Relaxed surfaces of In3Te2Se2 (C2/m)

Miller indices refer to the conventional cell with roughly a = 13.7 Å, b = 4.2 Å, c = 7.2 Å, beta = 97.7°. A slab's termination, or an adsorbate's site, needn't be the most stable one. Unless it was free, the lattice is the bulk crystal's, which may come from another functional.

A (001) slab (6 In, 4 Se and 4 Te atoms), relaxed in r2SCAN+rVV10:
14
Lattice="4.0947 0 0 -2.0473 6.7317 0 0 0 26.837" pbc="T T F"
Te 2.047 5.432 7.14
In 0 3.859 8.366
Se 2.047 1.931 9.074
In 0 0.005 9.778
Se 0 4.963 10.807
In 2.047 3.022 11.664
Te 0 1.207 12.578
Te 2.047 4.552 14.259
In 0 2.737 15.173
Se 2.047 0.796 16.03
In 2.047 5.753 17.059
Se 0 3.828 17.763
In 2.047 1.9 18.471
Te 0 0.326 19.697

A (10-1) slab (12 In, 8 Se and 8 Te atoms), relaxed in r2SCAN+rVV10 with the first 10 atoms held:
28
Lattice="4.0947 0 0 0 14.3435 0 0 0 27.8232" pbc="T T F"
In 0 5.042 12.238
In 2.047 8.482 12.257
In 0 11.921 12.276
Te 0 0.23 13.789
Se 2.047 3.849 13.942
Se 0 7.252 13.881
Te 2.047 10.871 14.034
In 2.047 13.524 15.547
In 0 2.62 15.566
In 2.047 6.059 15.585
Te 0 12.031 7.258
Se 2.047 1.446 7.484
In 0 0.142 8.749
In 2.047 11.172 9.094
In 2.047 3.27 9.389
Te 2.047 5.996 10.301
Se 0 9.759 10.501
Se 2.047 13.259 10.712
Te 0 2.222 10.987
Te 2.047 8.88 16.836
Se 0 12.186 17.111
Se 2.047 1.342 17.323
Te 0 5.105 17.523
In 0 7.831 18.434
In 0 14.273 18.73
In 2.047 10.959 19.074
Se 0 9.655 20.339
Te 2.047 13.414 20.565

A (201) slab (18 In, 12 Se and 12 Te atoms), relaxed in r2SCAN+rVV10:
42
Lattice="8.1894 0 0 -2.0473 10.4445 0 0 0 27.9749" pbc="T T F"
In 6.138 10.424 7.056
Se 2.007 2.028 7.92
Se 6.183 2.025 7.921
In 0.002 3.748 8.721
In 4.089 3.756 8.708
Te 2.051 5.786 8.898
Te 6.134 5.776 8.872
Te 2.048 9.5 9.987
Te 6.14 9.475 10.039
In 6.133 0.996 10.448
In 2.056 0.996 10.455
Se -0.003 3.007 11.272
Se 4.097 2.995 11.257
In 2.047 4.989 11.686
In 6.136 5 11.677
Se -0.013 6.863 12.409
Se 4.108 6.85 12.492
In 2.05 8.944 12.845
In 6.131 8.901 12.965
Te 2.039 0.406 13.469
Te 6.141 0.415 13.472
Te 2.048 4.038 14.503
Te 6.15 4.047 14.506
In 0.011 5.996 15.01
In 4.092 5.953 15.13
Se 2.034 8.048 15.483
Se 6.155 8.035 15.565
In 0.006 9.898 16.298
In 4.095 9.908 16.289
Se 0.003 1.446 16.703
Se 4.092 1.458 16.718
In 2.057 3.456 17.527
In 6.134 3.457 17.52
Te 0.002 5.422 17.936
Te 4.094 5.397 17.987
Te 0.008 9.121 19.103
Te 4.091 9.111 19.077
In -0.002 0.705 19.254
In 4.101 0.697 19.267
Se 2.006 2.427 20.054
Se 6.183 2.425 20.055
In 0.004 4.473 20.919

A (40-1) slab (24 In, 16 Se and 16 Te atoms), relaxed in r2SCAN+rVV10 with the first 22 atoms held:
56
Lattice="8.1894 0 0 2.0473 14.8933 0 0 0 27.0893" pbc="T T F"
In 4.095 0.413 11.266
In 8.189 0.413 11.266
Se 2.047 12.564 11.515
Se 6.142 12.564 11.515
Se 2.047 6.532 12.387
Se 6.142 6.532 12.387
In 2.047 3.789 12.636
In 6.142 3.789 12.636
Te 2.047 0.803 13.276
Te 6.142 0.803 13.276
In 4.095 12.73 13.545
In 8.189 12.73 13.545
Te 4.095 9.764 13.813
Te 8.189 9.764 13.813
In 4.095 6.778 14.453
In 8.189 6.778 14.453
Se 4.095 4.035 14.702
Se 8.189 4.035 14.702
Se 2.047 12.897 15.575
Se 6.142 12.897 15.575
In 2.047 10.154 15.823
In 6.142 10.154 15.823
In 8.19 0.171 7.203
Te 2.047 11.684 7.403
Te 6.141 11.688 7.429
Se 2.045 6.478 8.347
Se 6.143 6.509 8.341
In 2.047 9.084 8.572
In 6.142 9.115 8.565
Se 2.017 0.144 9.298
Se 6.173 0.145 9.297
In 4.099 12.368 9.421
In 8.185 12.369 9.42
In 4.097 6.383 10.213
In 8.186 6.388 10.213
Te 4.093 9.407 10.428
Te 8.192 9.409 10.428
Te 4.095 3.45 10.605
Te 8.189 3.461 10.598
Te 2.048 7.106 16.491
Te 6.142 7.117 16.484
Te 2.045 1.158 16.661
Te 6.144 1.16 16.662
In 2.051 4.179 16.876
In 6.139 4.184 16.876
In 4.099 13.091 17.669
In 8.185 13.092 17.668
Se 4.063 10.422 17.792
Se 8.22 10.423 17.792
In 4.094 1.452 18.524
In 8.189 1.483 18.517
Se 4.094 4.058 18.748
Se 8.191 4.089 18.742
Te 2.047 13.776 19.687
Te 6.143 13.772 19.661
In 2.047 10.396 19.886

A (31-1) slab (12 In, 8 Se and 8 Te atoms), relaxed in r2SCAN+rVV10:
28
Lattice="8.2122 0 0 3.86 8.2547 0 0 0 23.1335" pbc="T T F"
Te 5.916 6.271 6.607
Te 1.903 2.056 7.021
Se 9.945 6.329 7.248
Se 6.112 1.865 7.347
In 7.789 4.153 7.423
In 7.882 8.128 7.464
In 11.989 8.214 7.451
In 1.916 2.189 9.96
Te 4.01 4.168 10.034
In 10.026 6.168 9.985
In 6.087 1.883 10.142
Se 8.148 0.039 10.179
Se 8.108 4.039 10.194
Te 7.802 8.185 10.308
Te 6.088 6.233 12.826
Se 1.923 2.124 12.939
In 3.944 4.28 12.991
Se 10.095 6.124 12.954
Te 6.02 1.994 13.1
In 3.865 8.25 13.148
In 8.115 3.974 13.173
In 2.241 2.009 15.711
In 10.113 6.203 15.682
In 6.009 6.289 15.67
Se 3.919 4.297 15.786
Se 3.945 8.088 15.886
Te 8.127 4.106 16.112
Te 7.974 8.146 16.526

A (101) slab (24 In, 16 Se and 16 Te atoms), relaxed in r2SCAN+rVV10 with the first 14 atoms held:
56
Lattice="8.1894 0 0 0 16.0665 0 0 0 26.2016" pbc="T T F"
In 2.047 1.933 12.991
In 6.142 1.933 12.991
Se 0 4.014 13.008
Se 4.095 4.014 13.008
In 2.047 6.049 13.101
In 6.142 6.049 13.101
Te 0 12.207 13.079
Te 4.095 12.207 13.079
Te 0 15.956 13.122
Te 4.095 15.956 13.122
Se 0 8.083 13.193
Se 4.095 8.083 13.193
In 2.047 10.164 13.211
In 6.142 10.164 13.211
In 2.047 10.001 7.083
Te 0.006 0.017 7.188
Te 4.089 0.017 7.188
Se 0.033 12.2 7.373
Se 4.062 12.2 7.373
In 2.047 14.08 7.629
In 6.142 14.108 7.597
Te 2.047 6.094 10.145
Te 6.142 6.108 10.146
In 4.12 11.852 10.072
In 8.164 11.852 10.072
In 0.005 16.035 10.106
In 4.09 16.035 10.106
Se 2.047 2.064 10.229
Se 6.142 2.062 10.222
Te 2.047 9.869 10.222
Te 6.142 9.864 10.246
Se 2.047 14.077 10.288
Se 6.142 14.056 10.255
In 4.103 4.105 10.358
In 8.182 4.105 10.358
In 0.008 7.992 15.844
In 4.087 7.992 15.844
Se 2.047 14.107 15.947
Se 6.142 14.086 15.913
Te 2.047 2.233 15.956
Te 6.142 2.228 15.98
Se 2.047 10.035 15.98
Se 6.142 10.033 15.973
In 0.025 0.246 16.129
In 4.07 0.246 16.129
Te 2.047 5.989 16.056
Te 6.142 6.004 16.057
In 4.099 12.128 16.095
In 8.185 12.128 16.095
In 2.047 14.055 18.604
In 6.142 14.084 18.572
Se 4.127 15.963 18.828
Se 8.157 15.963 18.828
Te 4.1 12.081 19.014
Te 8.184 12.081 19.014
In 6.142 2.096 19.118
